Relaxed structures: Fm-3m SrTe(100) on P63mc GaN(10-10)

3 cells of SrTe(100) on 4 of GaN(10-10), with [001] along [1-210]; the film is strained by +3.5% and −4.7% in the plane and +0.5% along its normal. The learned potential PET-MAD placed the film on the substrate, for up to three pairs of terminations. DFT then relaxed up to 6 Å on each side of the interface, with the rest of the substrate held and the rest of the film rigid, and the same atoms of each slab alone.

The interface (56 Ga, 56 N, 18 Sr and 18 Te atoms), relaxed in r2SCAN+rVV10:
148
Lattice="-6.3647 0 0 -3.1824 -10.3655 0 0 0 50.4" pbc="T T F"
N -6.364 -7.141 6.833
N -3.182 -7.141 6.833
N -6.364 -1.958 6.833
N -3.182 -1.958 6.833
Ga -6.366 -5.351 7.097
Ga -3.184 -5.351 7.097
Ga -6.366 -0.168 7.097
Ga -3.184 -0.168 7.097
Ga -7.954 -7.76 7.637
Ga -4.772 -7.76 7.637
Ga -4.772 -2.578 7.637
Ga -1.59 -2.578 7.637
N -7.957 -9.707 7.712
N -4.774 -9.707 7.712
N -4.774 -4.525 7.712
N -1.592 -4.525 7.712
N -7.955 -7.143 9.558
N -4.773 -7.143 9.558
Ga -7.957 -5.203 9.612
Ga -4.774 -5.203 9.612
N -4.773 -1.96 9.558
N -1.59 -1.96 9.558
Ga -4.775 -0.02 9.612
Ga -1.592 -0.02 9.612
N -6.367 -9.719 10.475
N -3.184 -9.719 10.475
Ga -6.364 -7.76 10.465
Ga -3.181 -7.76 10.465
N -6.367 -4.537 10.475
N -3.184 -4.537 10.475
Ga -6.364 -2.577 10.465
Ga -3.181 -2.577 10.465
N -6.365 -7.135 12.314
N -3.182 -7.135 12.314
Ga -6.365 -5.183 12.314
Ga -3.182 -5.183 12.314
N -6.365 -1.953 12.314
N -3.182 -1.953 12.314
Ga -3.182 0 12.314
Ga 0 0 12.314
N -7.956 -9.727 13.233
N -4.774 -9.727 13.233
Ga -7.956 -7.774 13.233
Ga -4.774 -7.774 13.233
N -4.774 -4.544 13.233
N -1.591 -4.544 13.233
Ga -4.774 -2.592 13.233
Ga -1.591 -2.592 13.233
N -7.956 -7.135 15.07
N -4.774 -7.135 15.07
Ga -4.774 -5.183 15.07
Ga -1.591 -5.183 15.07
N -4.774 -1.953 15.07
N -1.591 -1.953 15.07
Ga -4.774 0 15.07
Ga -1.591 0 15.07
N -6.365 -9.727 15.989
N -3.182 -9.727 15.989
Ga -6.365 -7.774 15.989
Ga -3.182 -7.774 15.989
N -6.365 -4.544 15.989
N -3.182 -4.544 15.989
Ga -6.365 -2.592 15.989
Ga -3.182 -2.592 15.989
N -6.365 -7.135 17.826
N -3.182 -7.135 17.826
Ga -6.365 -5.183 17.826
Ga -3.182 -5.183 17.826
N -6.365 -1.953 17.826
N -3.182 -1.953 17.826
Ga -3.182 0 17.826
Ga 0 0 17.826
N -7.956 -9.727 18.745
N -4.774 -9.727 18.745
Ga -7.956 -7.774 18.745
Ga -4.774 -7.774 18.745
N -4.774 -4.544 18.745
N -1.591 -4.544 18.745
Ga -4.774 -2.592 18.745
Ga -1.591 -2.592 18.745
Ga -7.952 -10.355 20.595
N -7.952 -7.135 20.598
N -4.774 -7.11 20.558
Ga -4.771 -5.155 20.584
Ga -1.589 -5.172 20.604
N -1.588 -1.964 20.583
N -4.77 -1.948 20.603
Ga -1.59 -0.015 20.562
Ga -6.327 -7.794 21.447
Ga -3.216 -7.793 21.438
N -6.336 -9.735 21.472
N -3.206 -9.735 21.465
N -6.353 -4.541 21.505
N -3.189 -4.541 21.505
Ga -6.368 -2.599 21.498
Ga -3.171 -2.6 21.5
N -6.298 -7.095 23.336
N -3.246 -7.095 23.312
Ga -6.311 -5.13 23.39
Ga -3.227 -5.135 23.392
N -6.414 -1.956 23.374
N -3.116 -1.957 23.375
Ga -3.132 -0.001 23.366
Ga -0.042 -0.001 23.353
Ga -7.959 -7.902 23.725
N -7.955 -9.667 23.978
Ga -4.763 -7.878 24.217
N -1.588 -4.703 24.237
Ga -1.581 -2.81 24.239
Ga -4.766 -2.53 24.154
N -4.766 -9.754 24.285
N -4.769 -4.42 24.335
Sr -7.833 -6.28 26.458
Te -4.685 -0.782 26.741
Sr -4.685 -10.363 26.764
Te -4.653 -7.139 26.844
Sr -4.664 -3.915 26.988
Te -1.486 -3.178 27.068
Te -7.855 -7.039 29.959
Sr -4.677 -0.257 30.047
Sr -4.673 -7.143 30.237
Te -1.495 -0.132 30.216
Te -4.675 -3.733 30.273
Sr -1.492 -3.588 30.279
Sr -7.856 -7.096 33.525
Te -4.674 -7.096 33.525
Sr -4.674 -3.641 33.525
Te -1.492 -3.641 33.525
Te -4.674 -0.186 33.525
Sr -1.492 -0.186 33.525
Te -7.856 -7.096 36.881
Sr -4.674 -7.096 36.881
Te -4.674 -3.641 36.881
Sr -1.492 -3.641 36.881
Sr -4.674 -0.186 36.881
Te -1.492 -0.186 36.881
Sr -7.854 -7.09 40.238
Te -4.67 -7.093 40.19
Sr -4.671 -3.635 40.238
Te -1.488 -3.638 40.19
Te -4.67 -0.182 40.19
Sr -1.489 -0.179 40.238
Sr -4.671 -7.091 43.452
Sr -1.489 -3.636 43.452
Sr -4.671 -0.181 43.452
Te -7.853 -7.09 43.591
Te -4.671 -3.635 43.591
Te -1.488 -0.18 43.591

The strained slab of Fm-3m SrTe(100) alone (18 Sr and 18 Te atoms), relaxed in r2SCAN+rVV10:
36
Lattice="-6.3647 0 0 -3.1824 -10.3655 0 0 0 30.24" pbc="T T F"
Te -4.655 -7.101 6.733
Te -1.472 -3.646 6.733
Te -4.655 -0.191 6.733
Sr -7.837 -7.104 6.872
Sr -4.655 -3.649 6.872
Sr -1.472 -0.194 6.872
Te -7.837 -7.103 10.133
Sr -4.655 -7.105 10.085
Te -4.655 -3.648 10.133
Sr -1.473 -3.65 10.085
Sr -4.655 -0.195 10.085
Te -1.472 -0.193 10.133
Sr -7.839 -7.107 13.442
Te -4.656 -7.107 13.442
Sr -4.656 -3.652 13.442
Te -1.474 -3.652 13.442
Te -4.656 -0.197 13.442
Sr -1.474 -0.197 13.442
Te -7.839 -7.107 16.797
Sr -4.656 -7.107 16.797
Te -4.656 -3.652 16.797
Sr -1.474 -3.652 16.797
Sr -4.656 -0.197 16.797
Te -1.474 -0.197 16.797
Te -4.653 -7.104 20.106
Te -1.47 -3.649 20.106
Te -4.653 -0.194 20.106
Sr -7.836 -7.101 20.154
Sr -4.654 -3.646 20.154
Sr -1.471 -0.191 20.154
Sr -4.653 -7.103 23.368
Sr -1.471 -3.648 23.368
Sr -4.653 -0.192 23.368
Te -7.836 -7.101 23.507
Te -4.653 -3.646 23.507
Te -1.471 -0.191 23.507
